Relaxed structures from a DFT study of these cases:
- HfCl4 adsorbed on a full inhibitor layer of ethanol (bound by EtOH + OH* → C2H5O* + H2O; 5.6 per nm²) on Cu2O(100) with 5.6 bridging OH per nm² (a model of copper's native oxide)
- the reaction [C2H5O]* + HfCl4 → Cl* + [C2H5O]HfCl3 at a full inhibitor layer of ethanol (bound by EtOH + OH* → C2H5O* + H2O; 5.6 per nm²) on Cu2O(100) with 5.6 bridging OH per nm² (a model of copper's native oxide)
- HfCl4 adsorbed on a full inhibitor layer of ethanol (bound by EtOH + OH* → C2H5O* + H2O; 5.6 per nm²), less one molecule per cell, on Cu2O(100) with 5.6 bridging OH per nm² (a model of copper's native oxide)
- the reaction HfCl4 → HfCl3* + Cl* at a full inhibitor layer of ethanol (bound by EtOH + OH* → C2H5O* + H2O; 5.6 per nm²), less one molecule per cell, on Cu2O(100) with 5.6 bridging OH per nm² (a model of copper's native oxide)
- the reaction [C2H5O]* + HfCl4 → Cl* + [C2H5O]HfCl3 at a full inhibitor layer of ethanol (bound by EtOH + OH* → C2H5O* + H2O; 5.6 per nm²), less one molecule per cell, on Cu2O(100) with 5.6 bridging OH per nm² (a model of copper's native oxide)
- the reaction O-H* + HfCl4 → O-HfCl3* + HCl at a full inhibitor layer of ethanol (bound by EtOH + OH* → C2H5O* + H2O; 5.6 per nm²), less one molecule per cell, on Cu2O(100) with 5.6 bridging OH per nm² (a model of copper's native oxide)

They can include metastable forms and reference structures, such as a clean host or a free molecule. Learned potentials proposed many of the starting structures, and made any amorphous part.

A slab (C16Cl4Cu64H48HfO40), relaxed in r2SCAN+rVV10 with the first 56 atoms held:
173
Lattice="11.9648 0 0 0 11.9648 0 0 0 30" pbc="T T F"
H 2.984 0.804 6.008
H 8.967 0.816 6.012
H 5.975 3.802 6.002
H 11.955 3.81 6.005
H 2.991 6.791 6.003
H 8.97 6.787 6
H 5.982 9.79 6.003
H 11.963 9.783 6.015
O 5.976 2.989 6.521
O 11.957 2.994 6.521
O 2.989 5.976 6.522
O 8.971 5.975 6.521
O 5.98 8.975 6.521
O 11.962 8.967 6.53
O 2.984 11.954 6.526
O 8.966 11.963 6.525
Cu 1.565 0.014 7.71
Cu 4.402 0.014 7.711
Cu 7.549 0.019 7.712
Cu 10.384 0.017 7.71
Cu 1.411 3.013 7.706
Cu 4.558 3.011 7.706
Cu 7.394 3.013 7.707
Cu 10.54 3.014 7.707
Cu 1.57 6.001 7.707
Cu 4.406 5.999 7.709
Cu 7.552 5.999 7.706
Cu 10.388 6.001 7.708
Cu 1.416 8.988 7.714
Cu 4.563 8.997 7.707
Cu 7.397 8.995 7.708
Cu 10.542 8.988 7.713
O 5.975 0.001 8.656
O 2.984 2.989 8.651
O 8.967 2.991 8.653
O 5.98 5.982 8.652
O 11.962 5.983 8.652
O 2.992 8.972 8.655
O 8.968 8.971 8.656
O 11.957 11.963 8.655
Cu 2.983 1.487 9.713
Cu 5.978 1.505 9.71
Cu 8.969 1.488 9.714
Cu 11.959 1.503 9.708
Cu 2.985 4.491 9.708
Cu 5.98 4.481 9.716
Cu 8.97 4.493 9.71
Cu 11.96 4.482 9.714
Cu 2.989 7.469 9.715
Cu 5.978 7.486 9.708
Cu 8.969 7.469 9.718
Cu 11.961 7.485 9.71
Cu 2.986 10.476 9.71
Cu 5.977 10.463 9.717
Cu 8.969 10.476 9.71
Cu 11.958 10.46 9.715
O 5.985 2.99 10.791
O 11.961 2.99 10.787
O 2.979 5.977 10.788
O 8.968 5.978 10.792
O 5.977 8.97 10.79
O 11.956 8.97 10.792
O 2.986 11.962 10.791
O 8.961 11.963 10.79
Cu 4.463 0 11.886
Cu 10.441 0.006 11.882
Cu 1.479 2.988 11.875
Cu 4.5 2.978 11.87
Cu 7.467 2.995 11.88
Cu 10.48 2.982 11.873
Cu 1.493 5.975 11.869
Cu 4.458 5.987 11.88
Cu 7.48 5.975 11.87
Cu 10.446 5.987 11.886
Cu 1.473 8.988 11.881
Cu 4.493 8.97 11.873
Cu 7.455 8.978 11.884
Cu 10.472 8.967 11.874
Cu 1.5 11.957 11.871
Cu 7.478 11.95 11.875
O 11.957 0.002 12.919
O 2.993 2.98 12.917
O 8.978 2.991 12.927
O 5.973 5.985 12.919
O 11.958 5.986 12.928
O 2.987 8.994 12.923
O 8.968 8.979 12.928
O 5.975 11.951 12.931
Cu 8.921 1.398 13.845
Cu 5.972 4.389 13.832
Cu 11.943 4.395 13.848
Cu 2.989 4.574 13.836
Cu 2.916 7.397 13.829
Cu 8.921 7.389 13.848
Cu 11.915 10.381 13.846
Cu 2.953 1.398 13.851
Cu 0.037 1.576 13.867
Cu 6.031 1.565 13.871
Cu 9.004 4.573 13.866
Cu 0.031 7.567 13.869
Cu 6.022 7.562 13.866
Cu 5.945 10.367 13.863
Cu 3.024 10.564 13.881
Cu 8.989 10.554 13.877
O 5.943 2.99 15.048
O 2.878 5.985 15.034
O 2.912 0.007 15.077
O 8.871 0.003 15.066
O 11.908 2.99 15.057
O 8.889 5.985 15.058
O 5.902 8.962 15.072
O 11.879 8.981 15.059
H 4.866 6.208 15.618
H 4.885 0.181 15.726
H 10.847 0.18 15.705
H 1.921 3.11 15.703
H 7.924 3.095 15.69
H 10.864 6.197 15.692
H 7.871 9.103 15.739
H 1.889 9.154 15.704
C 3.867 0.115 16.139
C 9.831 0.112 16.124
C 0.901 3.077 16.118
C 6.904 3.093 16.105
C 3.867 6.08 16.062
C 9.852 6.094 16.114
C 0.871 9.091 16.119
C 6.848 9.052 16.143
H 4.064 3.951 16.361
H 10.057 3.986 16.496
H 0.982 0.972 16.556
H 6.946 1.004 16.615
H 0.735 4.028 16.639
H 6.758 4.064 16.594
H 6.955 6.943 16.57
H 1.008 6.988 16.559
H 3.657 6.983 16.65
H 0.679 10.037 16.641
H 4.004 9.976 16.57
H 9.977 9.973 16.552
H 3.672 1.058 16.666
H 9.638 1.055 16.65
H 9.637 7.02 16.662
H 6.663 9.996 16.67
C 3.859 4.854 16.945
C 9.8 4.901 17.039
C 0.775 1.913 17.074
C 6.756 1.965 17.101
C 0.777 7.925 17.076
C 6.728 7.879 17.09
C 3.773 10.91 17.091
C 9.746 10.906 17.076
H 11.739 1.872 17.508
H 5.753 1.956 17.534
H 2.908 4.742 17.467
H 8.806 4.791 17.476
H 5.723 7.82 17.514
H 11.743 7.857 17.512
H 2.774 10.84 17.526
H 8.749 10.833 17.515
H 4.674 4.945 17.676
H 1.498 2.022 17.887
H 7.48 2.089 17.911
H 10.521 5.03 17.852
H 7.44 7.991 17.913
H 1.498 8.054 17.887
H 4.494 11.036 17.904
H 10.471 11.032 17.885
Cl 6.78 5.002 19.595
Cl 3.603 2.91 19.93
Cl 3.415 6.769 19.905
Hf 4.646 4.899 20.466
Cl 4.87 4.924 22.751

A slab (C16Cl4Cu64H48HfO40), relaxed in r2SCAN+rVV10 with the first 56 atoms held:
173
Lattice="11.9648 0 0 0 11.9648 0 0 0 30" pbc="T T F"
H 2.984 0.804 6.008
H 8.967 0.816 6.012
H 5.975 3.802 6.002
H 11.955 3.81 6.005
H 2.991 6.791 6.003
H 8.97 6.787 6
H 5.982 9.79 6.003
H 11.963 9.783 6.015
O 5.976 2.989 6.521
O 11.957 2.994 6.521
O 2.989 5.976 6.522
O 8.971 5.975 6.521
O 5.98 8.975 6.521
O 11.962 8.967 6.53
O 2.984 11.954 6.526
O 8.966 11.963 6.525
Cu 1.565 0.014 7.71
Cu 4.402 0.014 7.711
Cu 7.549 0.019 7.712
Cu 10.384 0.017 7.71
Cu 1.411 3.013 7.706
Cu 4.558 3.011 7.706
Cu 7.394 3.013 7.707
Cu 10.54 3.014 7.707
Cu 1.57 6.001 7.707
Cu 4.406 5.999 7.709
Cu 7.552 5.999 7.706
Cu 10.388 6.001 7.708
Cu 1.416 8.988 7.714
Cu 4.563 8.997 7.707
Cu 7.397 8.995 7.708
Cu 10.542 8.988 7.713
O 5.975 0.001 8.656
O 2.984 2.989 8.651
O 8.967 2.991 8.653
O 5.98 5.982 8.652
O 11.962 5.983 8.652
O 2.992 8.972 8.655
O 8.968 8.971 8.656
O 11.957 11.963 8.655
Cu 2.983 1.487 9.713
Cu 5.978 1.505 9.71
Cu 8.969 1.488 9.714
Cu 11.959 1.503 9.708
Cu 2.985 4.491 9.708
Cu 5.98 4.481 9.716
Cu 8.97 4.493 9.71
Cu 11.96 4.482 9.714
Cu 2.989 7.469 9.715
Cu 5.978 7.486 9.708
Cu 8.969 7.469 9.718
Cu 11.961 7.485 9.71
Cu 2.986 10.476 9.71
Cu 5.977 10.463 9.717
Cu 8.969 10.476 9.71
Cu 11.958 10.46 9.715
O 5.973 2.991 10.791
O 11.958 2.989 10.788
O 2.98 5.977 10.789
O 8.971 5.978 10.793
O 5.976 8.971 10.789
O 11.963 8.97 10.792
O 2.983 11.962 10.79
O 8.963 11.963 10.789
Cu 4.461 0.005 11.883
Cu 10.442 0.005 11.88
Cu 1.472 2.997 11.882
Cu 4.487 2.99 11.872
Cu 7.454 3.007 11.88
Cu 10.474 2.992 11.871
Cu 1.497 5.973 11.875
Cu 4.459 5.988 11.881
Cu 7.484 5.978 11.872
Cu 10.449 5.983 11.888
Cu 1.478 8.976 11.882
Cu 4.492 8.967 11.873
Cu 7.457 8.969 11.878
Cu 10.478 8.961 11.872
Cu 1.496 11.961 11.869
Cu 7.476 11.961 11.867
O 5.975 0.004 12.925
O 11.956 0.003 12.92
O 2.984 3.001 12.926
O 8.969 3.012 12.921
O 5.975 5.99 12.919
O 11.961 5.977 12.933
O 2.99 8.974 12.927
O 8.971 8.962 12.92
Cu 2.942 1.411 13.846
Cu 8.907 1.416 13.828
Cu 5.932 4.403 13.843
Cu 2.942 7.384 13.849
Cu 5.949 10.379 13.846
Cu 11.94 10.372 13.833
Cu 8.973 10.556 13.838
Cu 0.031 1.583 13.864
Cu 6.004 1.586 13.864
Cu 11.927 4.39 13.86
Cu 3.004 4.577 13.876
Cu 9.002 4.582 13.88
Cu 8.939 7.38 13.856
Cu 0.033 7.555 13.876
Cu 6.008 7.564 13.869
Cu 3.016 10.557 13.865
O 8.868 0.006 15.032
O 2.905 0.006 15.055
O 5.891 3.001 15.053
O 11.88 2.985 15.068
O 2.89 5.989 15.069
O 8.895 5.988 15.079
O 5.911 8.977 15.059
O 11.903 8.978 15.055
H 10.857 0.206 15.62
H 4.879 0.21 15.692
H 1.885 3.13 15.732
H 7.865 3.173 15.699
H 4.865 6.164 15.71
H 10.867 6.153 15.731
H 1.919 9.096 15.695
H 7.888 9.114 15.7
C 3.866 0.111 16.112
C 9.854 0.098 16.062
C 0.863 3.075 16.138
C 6.847 3.107 16.114
C 3.849 6.094 16.128
C 9.848 6.086 16.143
C 0.899 9.087 16.112
C 6.871 9.07 16.118
H 10.014 9.935 16.388
H 6.991 1.003 16.546
H 3.996 3.988 16.547
H 4.06 9.967 16.494
H 0.978 0.966 16.562
H 9.657 1.011 16.638
H 9.981 3.978 16.561
H 6.654 4.051 16.64
H 0.961 6.998 16.624
H 6.977 6.965 16.553
H 6.697 10.018 16.641
H 0.747 10.057 16.601
H 3.655 1.039 16.659
H 0.677 4.018 16.666
H 3.654 7.035 16.658
H 9.655 7.026 16.675
C 9.825 10.848 16.96
C 3.807 10.883 17.037
C 0.748 1.901 17.083
C 6.756 1.937 17.066
C 3.763 4.919 17.074
C 9.751 4.909 17.087
C 6.759 7.903 17.073
C 0.762 7.959 17.108
H 11.708 1.838 17.507
H 5.756 1.863 17.499
H 2.765 4.842 17.512
H 8.751 4.839 17.521
H 5.758 7.849 17.506
H 11.724 7.941 17.541
H 2.813 10.778 17.473
H 8.872 10.76 17.484
H 10.639 10.932 17.691
H 1.46 2.014 17.906
H 7.475 2.066 17.879
H 4.486 5.043 17.885
H 10.471 5.028 17.902
H 7.48 8.02 17.886
H 1.484 8.091 17.918
H 4.528 11.008 17.851
Cl 0.795 10.994 19.609
Cl 9.503 0.983 19.849
Cl 9.482 9.102 20.076
Hf 10.638 11.051 20.51
Cl 10.883 11.181 22.79

A slab (C16Cl4Cu64H48HfO40), relaxed in r2SCAN+rVV10 with the first 56 atoms held:
173
Lattice="11.9648 0 0 0 11.9648 0 0 0 30" pbc="T T F"
H 2.984 0.804 6.008
H 8.967 0.816 6.012
H 5.975 3.802 6.002
H 11.955 3.81 6.005
H 2.991 6.791 6.003
H 8.97 6.787 6
H 5.982 9.79 6.003
H 11.963 9.783 6.015
O 5.976 2.989 6.521
O 11.957 2.994 6.521
O 2.989 5.976 6.522
O 8.971 5.975 6.521
O 5.98 8.975 6.521
O 11.962 8.967 6.53
O 2.984 11.954 6.526
O 8.966 11.963 6.525
Cu 1.565 0.014 7.71
Cu 4.402 0.014 7.711
Cu 7.549 0.019 7.712
Cu 10.384 0.017 7.71
Cu 1.411 3.013 7.706
Cu 4.558 3.011 7.706
Cu 7.394 3.013 7.707
Cu 10.54 3.014 7.707
Cu 1.57 6.001 7.707
Cu 4.406 5.999 7.709
Cu 7.552 5.999 7.706
Cu 10.388 6.001 7.708
Cu 1.416 8.988 7.714
Cu 4.563 8.997 7.707
Cu 7.397 8.995 7.708
Cu 10.542 8.988 7.713
O 5.975 0.001 8.656
O 2.984 2.989 8.651
O 8.967 2.991 8.653
O 5.98 5.982 8.652
O 11.962 5.983 8.652
O 2.992 8.972 8.655
O 8.968 8.971 8.656
O 11.957 11.963 8.655
Cu 2.983 1.487 9.713
Cu 5.978 1.505 9.71
Cu 8.969 1.488 9.714
Cu 11.959 1.503 9.708
Cu 2.985 4.491 9.708
Cu 5.98 4.481 9.716
Cu 8.97 4.493 9.71
Cu 11.96 4.482 9.714
Cu 2.989 7.469 9.715
Cu 5.978 7.486 9.708
Cu 8.969 7.469 9.718
Cu 11.961 7.485 9.71
Cu 2.986 10.476 9.71
Cu 5.977 10.463 9.717
Cu 8.969 10.476 9.71
Cu 11.958 10.46 9.715
O 5.979 2.991 10.791
O 11.96 2.99 10.788
O 2.981 5.977 10.788
O 8.966 5.978 10.791
O 5.979 8.97 10.789
O 11.956 8.97 10.792
O 2.977 11.962 10.791
O 8.974 11.963 10.791
Cu 4.458 -0.001 11.881
Cu 10.449 0.001 11.89
Cu 1.474 2.985 11.88
Cu 4.494 2.978 11.872
Cu 7.461 2.988 11.88
Cu 10.479 2.983 11.874
Cu 1.496 5.975 11.87
Cu 4.46 5.983 11.881
Cu 7.48 5.977 11.87
Cu 10.444 5.985 11.884
Cu 1.471 8.984 11.882
Cu 4.495 8.973 11.872
Cu 7.457 8.98 11.882
Cu 10.475 8.972 11.878
Cu 1.497 11.957 11.881
Cu 7.488 11.957 11.872
O 2.988 2.975 12.921
O 8.974 2.984 12.924
O 5.974 5.982 12.921
O 11.958 5.983 12.925
O 2.988 8.992 12.92
O 8.97 8.988 12.928
O 5.977 11.957 12.916
O 11.959 11.961 12.938
Cu 5.964 4.387 13.835
Cu 11.932 4.392 13.846
Cu 2.994 4.569 13.84
Cu 2.931 7.396 13.828
Cu 8.929 7.394 13.841
Cu 2.951 1.393 13.857
Cu 8.945 1.4 13.855
Cu 0.029 1.575 13.882
Cu 6.01 1.566 13.864
Cu 8.987 4.568 13.86
Cu 0.026 7.558 13.874
Cu 6.015 7.564 13.861
Cu 5.952 10.376 13.852
Cu 11.933 10.371 13.862
Cu 3.008 10.56 13.881
Cu 8.998 10.559 13.881
O 5.917 2.984 15.047
O 2.891 5.985 15.031
O 8.879 5.986 15.043
O 2.901 0 15.08
O 8.899 0.006 15.075
O 11.896 2.996 15.066
O 5.906 8.972 15.059
O 11.889 8.966 15.071
H 4.879 6.191 15.627
H 4.879 0.163 15.718
H 10.875 0.166 15.72
H 1.915 3.141 15.686
H 7.894 3.112 15.693
H 10.85 6.139 15.703
H 1.901 9.118 15.716
H 7.877 9.122 15.722
C 3.863 0.098 16.137
C 9.857 0.104 16.135
C 0.9 3.111 16.114
C 6.875 3.077 16.108
C 3.874 6.081 16.065
C 9.829 6.082 16.111
C 0.883 9.058 16.131
C 6.855 9.061 16.128
H 4.055 3.957 16.4
H 9.951 3.976 16.536
H 6.979 6.951 16.537
H 0.998 1.019 16.604
H 6.966 0.976 16.563
H 6.707 4.031 16.622
H 0.733 4.074 16.614
H 1.012 6.95 16.557
H 3.672 6.995 16.637
H 9.642 7.026 16.637
H 4 9.955 16.56
H 9.987 9.962 16.555
H 3.675 1.039 16.669
H 9.669 1.046 16.665
H 0.698 10 16.662
H 6.664 10 16.662
C 3.851 4.87 16.967
C 6.752 1.92 17.073
C 0.797 1.972 17.102
C 9.719 4.91 17.057
C 0.785 7.884 17.079
C 6.744 7.88 17.066
C 3.773 10.888 17.085
C 9.759 10.894 17.081
H 2.873 4.767 17.449
H 5.75 1.878 17.504
H 8.715 4.845 17.481
H 5.738 7.81 17.485
H 11.752 7.815 17.517
H 2.777 10.817 17.526
H 8.76 10.825 17.515
H 11.769 1.939 17.556
H 4.628 4.966 17.73
H 7.472 2.04 17.887
H 1.536 2.104 17.898
H 10.431 5.03 17.877
H 1.509 8.006 17.89
H 7.452 7.993 17.891
H 4.499 11.01 17.894
H 10.481 11.012 17.894
Cl 0.762 4.946 19.541
Cl 3.955 6.948 19.904
Cl 4.032 3.088 20.061
Hf 2.848 5.016 20.513
Cl 2.537 5.095 22.789

A slab (C16Cu64H48O40), relaxed in r2SCAN+rVV10 with the first 56 atoms held:
168
Lattice="11.9648 0 0 0 11.9648 0 0 0 25" pbc="T T F"
H 2.984 0.804 6.008
H 8.967 0.816 6.012
H 5.975 3.802 6.002
H 11.955 3.81 6.005
H 2.991 6.791 6.003
H 8.97 6.787 6
H 5.982 9.79 6.003
H 11.963 9.783 6.015
O 5.976 2.989 6.521
O 11.957 2.994 6.521
O 2.989 5.976 6.522
O 8.971 5.975 6.521
O 5.98 8.975 6.521
O 11.962 8.967 6.53
O 2.984 11.954 6.526
O 8.966 11.963 6.525
Cu 1.565 0.014 7.71
Cu 4.402 0.014 7.711
Cu 7.549 0.019 7.712
Cu 10.384 0.017 7.71
Cu 1.411 3.013 7.706
Cu 4.558 3.011 7.706
Cu 7.394 3.013 7.707
Cu 10.54 3.014 7.707
Cu 1.57 6.001 7.707
Cu 4.406 5.999 7.708
Cu 7.552 5.999 7.706
Cu 10.388 6.001 7.708
Cu 1.416 8.988 7.714
Cu 4.563 8.997 7.707
Cu 7.397 8.995 7.708
Cu 10.542 8.988 7.713
O 5.975 0.001 8.656
O 2.984 2.989 8.651
O 8.967 2.991 8.653
O 5.98 5.982 8.652
O 11.962 5.983 8.652
O 2.992 8.972 8.655
O 8.968 8.971 8.656
O 11.957 11.963 8.655
Cu 2.983 1.487 9.713
Cu 5.978 1.505 9.71
Cu 8.969 1.488 9.714
Cu 11.959 1.503 9.708
Cu 2.985 4.491 9.708
Cu 5.98 4.481 9.716
Cu 8.97 4.493 9.71
Cu 11.96 4.482 9.714
Cu 2.989 7.469 9.715
Cu 5.978 7.486 9.708
Cu 8.969 7.469 9.718
Cu 11.961 7.485 9.71
Cu 2.986 10.476 9.71
Cu 5.977 10.463 9.717
Cu 8.969 10.476 9.71
Cu 11.958 10.46 9.715
O 5.976 2.991 10.791
O 11.957 2.99 10.788
O 2.984 5.977 10.789
O 8.967 5.978 10.792
O 5.974 8.97 10.79
O 11.956 8.97 10.792
O 2.982 11.962 10.79
O 8.967 11.962 10.79
Cu 4.461 0.003 11.883
Cu 10.444 0.002 11.885
Cu 1.47 2.993 11.882
Cu 4.493 2.98 11.876
Cu 7.454 2.994 11.885
Cu 10.476 2.98 11.876
Cu 1.503 5.97 11.876
Cu 4.462 5.984 11.883
Cu 7.484 5.971 11.878
Cu 10.446 5.984 11.885
Cu 1.469 8.975 11.885
Cu 4.492 8.961 11.876
Cu 7.451 8.975 11.885
Cu 10.473 8.961 11.878
Cu 1.501 11.953 11.877
Cu 7.484 11.954 11.876
O 2.985 2.987 12.923
O 8.97 2.987 12.924
O 5.976 5.98 12.924
O 11.961 5.98 12.925
O 2.985 8.969 12.924
O 8.966 8.969 12.925
O 5.976 11.961 12.922
O 11.959 11.959 12.925
Cu 2.937 1.394 13.838
Cu 8.92 1.395 13.839
Cu 5.927 4.387 13.839
Cu 11.91 4.387 13.839
Cu 2.936 7.376 13.84
Cu 8.918 7.376 13.842
Cu 5.923 10.369 13.838
Cu 11.907 10.367 13.841
Cu 0.024 1.574 13.867
Cu 6.006 1.575 13.866
Cu 3.015 4.565 13.866
Cu 8.999 4.565 13.867
Cu 0.023 7.557 13.869
Cu 6.003 7.558 13.867
Cu 3.015 10.547 13.867
Cu 8.997 10.547 13.868
O 5.889 2.988 15.057
O 11.871 2.988 15.058
O 2.897 5.978 15.058
O 8.88 5.978 15.06
O 5.883 8.972 15.058
O 11.867 8.97 15.061
O 2.898 11.961 15.058
O 8.88 11.962 15.058
H 4.868 0.167 15.711
H 10.849 0.169 15.713
H 1.876 3.166 15.71
H 7.859 3.164 15.71
H 4.867 6.156 15.712
H 10.849 6.156 15.713
H 1.872 9.151 15.713
H 7.851 9.155 15.712
C 3.849 0.104 16.122
C 9.829 0.104 16.123
C 0.858 3.096 16.121
C 6.84 3.096 16.121
C 3.848 6.086 16.122
C 9.83 6.086 16.124
C 0.853 9.079 16.125
C 6.833 9.082 16.122
H 1.01 0.992 16.545
H 6.99 0.992 16.547
H 4.002 3.982 16.547
H 9.984 3.982 16.548
H 1.011 6.975 16.548
H 6.994 6.978 16.546
H 3.656 1.048 16.646
H 9.634 1.047 16.649
H 6.644 4.037 16.649
H 3.99 9.966 16.556
H 9.975 9.966 16.553
H 0.66 4.036 16.651
H 3.65 7.026 16.651
H 9.633 7.026 16.653
H 0.654 10.019 16.654
H 6.632 10.021 16.652
C 0.767 1.921 17.068
C 6.748 1.923 17.069
C 3.758 4.911 17.07
C 9.74 4.911 17.071
C 0.765 7.904 17.071
C 6.747 7.907 17.069
C 3.751 10.9 17.074
C 9.733 10.897 17.073
H 5.746 1.845 17.495
H 11.729 1.841 17.493
H 2.755 4.831 17.494
H 8.738 4.83 17.495
H 5.744 7.822 17.493
H 11.728 7.822 17.496
H 2.747 10.827 17.497
H 8.729 10.821 17.495
H 1.48 2.051 17.888
H 7.462 2.052 17.888
H 4.47 5.041 17.89
H 10.453 5.04 17.891
H 1.478 8.035 17.891
H 7.458 8.038 17.889
H 4.463 11.029 17.894
H 10.444 11.027 17.894

A slab (C16Cl4Cu64H48HfO40), relaxed in r2SCAN+rVV10 with the first 56 atoms held:
173
Lattice="11.9648 0 0 0 11.9648 0 0 0 30" pbc="T T F"
H 2.984 0.804 6.008
H 8.967 0.816 6.012
H 5.975 3.802 6.002
H 11.955 3.81 6.005
H 2.991 6.791 6.003
H 8.97 6.787 6
H 5.982 9.79 6.003
H 11.963 9.783 6.015
O 5.976 2.989 6.521
O 11.957 2.994 6.521
O 2.989 5.976 6.522
O 8.971 5.975 6.521
O 5.98 8.975 6.521
O 11.962 8.967 6.53
O 2.984 11.954 6.526
O 8.966 11.963 6.525
Cu 1.565 0.014 7.71
Cu 4.402 0.014 7.711
Cu 7.549 0.019 7.712
Cu 10.384 0.017 7.71
Cu 1.411 3.013 7.706
Cu 4.558 3.011 7.706
Cu 7.394 3.013 7.707
Cu 10.54 3.014 7.707
Cu 1.57 6.001 7.707
Cu 4.406 5.999 7.709
Cu 7.552 5.999 7.706
Cu 10.388 6.001 7.708
Cu 1.416 8.988 7.714
Cu 4.563 8.997 7.707
Cu 7.397 8.995 7.708
Cu 10.542 8.988 7.713
O 5.975 0.001 8.656
O 2.984 2.989 8.651
O 8.967 2.991 8.653
O 5.98 5.982 8.652
O 11.962 5.983 8.652
O 2.992 8.972 8.655
O 8.968 8.971 8.656
O 11.957 11.963 8.655
Cu 2.983 1.487 9.713
Cu 5.978 1.505 9.71
Cu 8.969 1.488 9.714
Cu 11.959 1.503 9.708
Cu 2.985 4.491 9.708
Cu 5.98 4.481 9.716
Cu 8.97 4.493 9.71
Cu 11.96 4.482 9.714
Cu 2.989 7.469 9.715
Cu 5.978 7.486 9.708
Cu 8.969 7.469 9.718
Cu 11.961 7.485 9.71
Cu 2.986 10.476 9.71
Cu 5.977 10.463 9.717
Cu 8.969 10.476 9.71
Cu 11.958 10.46 9.715
O 3.106 0.003 10.793
O 0.048 2.991 10.781
O 5.973 2.991 10.777
O 3.07 5.978 10.792
O 8.883 5.976 10.795
O 5.975 8.964 10.803
O 11.843 8.97 10.776
O 8.886 11.961 10.794
Cu 1.56 0.026 11.795
Cu 10.414 0.015 11.829
Cu 10.501 2.941 11.826
Cu 7.459 2.953 11.841
Cu 1.519 6.009 11.787
Cu 10.429 5.985 11.795
Cu 1.396 9.028 11.8
Cu 4.409 9 11.762
Cu 1.547 3.025 11.858
Cu 4.52 3.01 11.881
Cu 7.429 6.028 11.931
Cu 7.417 8.969 11.94
Cu 10.366 8.991 11.879
Cu 4.465 6.092 12.007
Cu 7.459 11.82 11.963
Cu 4.545 11.87 11.963
O 0.017 0.052 12.794
O 8.975 2.878 12.85
O 11.956 6.03 12.815
O 2.912 9.053 12.817
O 3.044 3.084 12.938
O 8.905 8.998 13.007
O 5.977 6.134 13.067
O 6.007 11.657 13.093
Cu 0.018 4.421 13.742
Cu 2.878 4.778 13.72
Cu 2.702 7.389 13.675
Cu 11.906 10.428 13.732
Cu 8.976 1.299 13.798
Cu 2.894 1.448 13.765
Cu 6.048 1.388 13.824
Cu 0.131 1.626 13.762
Cu 9.213 4.43 13.793
Cu 5.989 4.453 13.827
Cu 9.204 7.364 13.818
Cu 11.917 7.609 13.8
Cu 2.844 10.626 13.813
Cu 5.486 10.056 13.922
Cu 9.159 10.578 13.927
Cu 6.764 7.045 14.49
O 6.036 2.92 14.869
O 9.299 5.874 14.921
O 2.728 0.082 15.011
O 0.035 3.029 14.976
O 11.789 9.05 14.974
O 9.126 0.013 15.141
H 11.183 0.159 15.437
Cl 2.377 6.08 15.371
Cl 4.605 8.68 15.379
H 8.02 3.024 15.501
H 2.007 3.108 15.639
H 11.219 5.842 15.715
H 1.768 8.986 15.742
H 4.681 11.947 15.743
H 8.691 9.051 15.781
C 7.006 2.97 15.929
C 10.242 0.315 15.989
C 0.983 3.135 16.045
C 3.67 0.25 16.087
C 10.171 5.901 16.054
C 0.747 9.217 16.072
H 10.199 1.381 16.234
O 7.245 7.641 16.241
H 7.152 0.852 16.284
H 3.701 1.317 16.344
H 6.632 10.361 16.265
H 0.736 10.274 16.355
H 10.018 3.811 16.524
H 6.845 3.9 16.483
H 0.853 4.115 16.516
H 10.046 6.868 16.546
H 0.907 1.06 16.583
H 3.931 3.84 16.616
C 8.056 8.761 16.629
C 6.907 1.764 16.834
C 9.868 4.777 17.015
H 0.449 7.295 17.003
H 3.253 10.332 17.039
H 10.202 10.387 17.005
C 0.81 2.036 17.062
O 5.065 5.467 17.056
C 7.204 9.929 17.087
C 10.266 11.448 17.249
H 5.907 1.667 17.259
C 0.381 8.354 17.255
C 3.293 11.389 17.29
H 8.843 4.849 17.382
Hf 5.624 7.226 17.4
H 8.705 8.423 17.443
C 4.373 4.313 17.5
H 7.831 10.71 17.506
H 11.807 2.104 17.56
H 11.334 8.569 17.604
H 7.623 1.863 17.656
H 2.326 11.69 17.694
H 1.589 2.115 17.824
H 11.206 11.613 17.781
H 5.115 3.623 17.912
H 10.543 4.833 17.874
H 6.504 9.646 17.887
H 9.454 11.716 17.925
H 2.577 5.327 18.142
H 1.08 8.549 18.072
H 4.043 11.512 18.076
C 3.331 4.648 18.543
Cl 3.934 8.268 18.705
H 2.837 3.734 18.88
Cl 7.066 6.849 19.24
H 3.794 5.122 19.41
